Relaxed point defects in ZrSnO3 (R-3)

Each is one defect in a periodic cell, named by the atoms that it adds and removes. Nearby atoms may have rearranged, and its site needn't be the most stable one. Unless it was free, the lattice is the bulk crystal's, which may come from another functional.

Cr in place of one Sn atom (CrO36Sn11Zr12, charge -2, atomic moments summing to 3.4 μB), loosely relaxed in HSE06:
60
Lattice="-2.7123 -7.8297 6.7608 -8.1369 1.5659 6.7608 -8.1369 -1.5659 -6.7608" pbc="T T T"
O -9.927 -1.538 -4.518
Zr -8.138 -1.583 -3.446
O -8.959 -3.156 -2.353
O -6.382 -1.542 -2.35
O -11.708 -1.503 -2.282
Sn -10.805 -3.162 -1.241
Sn -5.459 -3.112 -1.223
Sn -2.766 -1.566 1.146
Sn -10.857 -6.226 1.165
Sn -13.48 -1.594 1.166
O -9.968 -7.903 2.188
O -7.316 -6.274 2.216
O -15.324 -4.691 2.241
O -4.461 -4.641 2.214
O -1.738 -3.152 2.175
O -15.384 -1.56 2.21
O -12.703 -6.262 2.271
O -9.938 -4.695 2.296
O -12.66 -3.223 2.29
O -10.223 -1.625 2.275
O -4.551 -1.564 2.285
O -12.611 0.022 2.258
O -7.044 0.2 2.266
O -7.223 -3.167 2.395
Cr -8.286 -1.316 2.395
Zr -13.544 -7.841 3.346
Zr -8.159 -7.849 3.27
Zr -2.674 -4.685 3.282
Zr -16.247 -3.134 3.264
Zr -13.573 -4.726 3.395
Zr -8.092 -4.721 3.422
Zr -10.862 -3.184 3.389
Zr -5.43 -3.182 3.395
Zr -10.831 0.01 3.448
Zr -5.387 -0.017 3.403
O -11.759 -7.906 4.441
O -9.044 -6.333 4.415
O -3.436 -6.122 4.449
O -6.319 -4.707 4.435
O -17.154 -4.633 4.392
O -14.503 -3.174 4.43
O -3.559 -3.151 4.397
O -6.536 -7.901 4.452
O -14.425 -6.297 4.469
O -11.827 -4.704 4.502
O -9.153 -3.351 4.547
O -11.697 -1.582 4.534
O -6.079 -1.592 4.554
O -9.531 0.873 4.861
Sn -8.193 -1.463 5.258
Sn -10.826 -6.313 5.547
Sn -16.303 -6.238 5.532
Sn -5.191 -6.653 5.561
Sn -8.136 -4.753 7.914
Sn -13.567 -4.695 7.929
O -12.674 -6.253 9.034
O -7.172 -6.31 9.042
O -9.985 -4.716 9.001
Zr -10.872 -6.269 10.171
O -9.074 -6.317 11.283

Cr in place of one Sn atom (CrO36Sn11Zr12, charge -3, atomic moments summing to 2.8 μB), loosely relaxed in HSE06:
60
Lattice="-2.7123 -7.8297 6.7608 -8.1369 1.5659 6.7608 -8.1369 -1.5659 -6.7608" pbc="T T T"
O -9.922 -1.559 -4.571
Zr -8.136 -1.587 -3.49
O -8.949 -3.162 -2.398
O -6.386 -1.558 -2.39
O -11.648 -1.485 -2.292
Sn -10.789 -3.161 -1.256
Sn -5.529 -3.157 -1.26
Sn -10.811 -6.221 1.119
Sn -13.459 -1.585 1.12
Sn -2.829 -1.585 1.134
O -9.944 -7.917 2.138
O -12.694 -6.277 2.182
O -7.3 -6.272 2.216
O -15.353 -4.705 2.156
O -4.47 -4.651 2.235
O -12.642 -3.233 2.215
O -1.772 -3.169 2.152
O -15.37 -1.565 2.168
O -12.577 0.015 2.249
O -9.92 -4.702 2.262
O -10.175 -1.632 2.324
O -4.571 -1.575 2.311
O -7.025 0.191 2.313
O -7.238 -3.126 2.516
Cr -8.263 -1.295 2.624
Zr -8.142 -7.856 3.236
Zr -16.259 -3.139 3.192
Zr -13.549 -7.85 3.273
Zr -13.575 -4.724 3.273
Zr -2.684 -4.708 3.275
Zr -10.844 -3.198 3.422
Zr -8.116 -4.724 3.473
Zr -5.417 -3.164 3.475
Zr -10.842 -0.009 3.504
Zr -5.397 -0.037 3.512
O -11.747 -7.901 4.375
O -9.053 -6.391 4.4
O -14.397 -6.289 4.39
O -11.878 -4.739 4.438
O -17.139 -4.621 4.353
O -14.52 -3.208 4.358
O -3.507 -3.185 4.418
O -6.548 -7.882 4.464
O -3.452 -6.118 4.484
O -6.296 -4.77 4.468
O -11.796 -1.61 4.509
O -9.275 -3.562 4.593
O -5.836 -1.619 4.663
O -9.583 0.904 4.953
Sn -8.399 -0.932 5.403
Sn -10.849 -6.301 5.496
Sn -16.214 -6.157 5.512
Sn -5.277 -6.536 5.562
Sn -8.177 -4.833 7.901
Sn -13.54 -4.724 7.971
O -7.172 -6.357 9.016
O -9.994 -4.751 9.015
O -12.651 -6.282 9.107
Zr -10.851 -6.279 10.257
O -8.976 -6.2 11.277

Cr in place of one Sn atom (CrO36Sn11Zr12, charge -4, atomic moments summing to 2.1 μB), loosely relaxed in HSE06:
60
Lattice="-2.7123 -7.8297 6.7608 -8.1369 1.5659 6.7608 -8.1369 -1.5659 -6.7608" pbc="T T T"
O -9.908 -1.574 -4.504
Zr -8.127 -1.595 -3.377
O -8.786 -3.162 -2.334
O -6.335 -1.532 -2.343
O -11.723 -1.395 -2.272
Sn -5.502 -3.162 -1.247
Sn -11.557 -3.188 -1.137
Sn -2.783 -1.563 1.146
Sn -10.768 -6.24 1.157
Sn -13.494 -1.56 1.159
O -15.338 -4.687 2.149
O -9.916 -7.915 2.181
O -12.69 -6.283 2.178
O -7.332 -6.245 2.214
O -4.477 -4.612 2.163
O -12.634 -3.217 2.231
O -1.759 -3.136 2.178
O -15.351 -1.548 2.205
O -12.573 0.006 2.231
O -7.025 0.159 2.2
O -9.917 -4.703 2.296
O -10.133 -1.676 2.286
O -4.574 -1.576 2.293
O -7.256 -3.095 2.582
Cr -8.269 -1.249 2.685
Zr -8.097 -7.874 3.249
Zr -2.657 -4.745 3.209
Zr -13.551 -7.849 3.283
Zr -13.579 -4.719 3.251
Zr -16.267 -3.097 3.282
Zr -5.396 -3.205 3.417
Zr -8.132 -4.732 3.517
Zr -10.844 -3.168 3.463
Zr -10.741 -0.007 3.456
Zr -5.444 -0.026 3.459
O -17.137 -4.684 4.318
O -11.753 -7.859 4.401
O -6.465 -7.855 4.432
O -9.018 -6.411 4.434
O -14.414 -6.282 4.376
O -3.492 -6.136 4.37
O -11.88 -4.743 4.433
O -3.52 -3.309 4.389
O -14.489 -3.226 4.383
O -6.285 -4.758 4.464
O -11.808 -1.609 4.495
O -9.304 -3.618 4.665
O -5.476 -1.649 4.794
O -9.479 0.899 4.95
Sn -8.424 -0.958 5.428
Sn -5.216 -6.547 5.54
Sn -10.833 -6.262 5.505
Sn -16.245 -6.22 5.473
Sn -8.125 -4.797 7.863
Sn -13.612 -4.679 7.913
O -9.976 -4.742 8.895
O -7.182 -6.374 9.005
O -12.726 -6.181 9.031
Zr -10.899 -6.318 10.114
O -9.028 -6.235 11.222
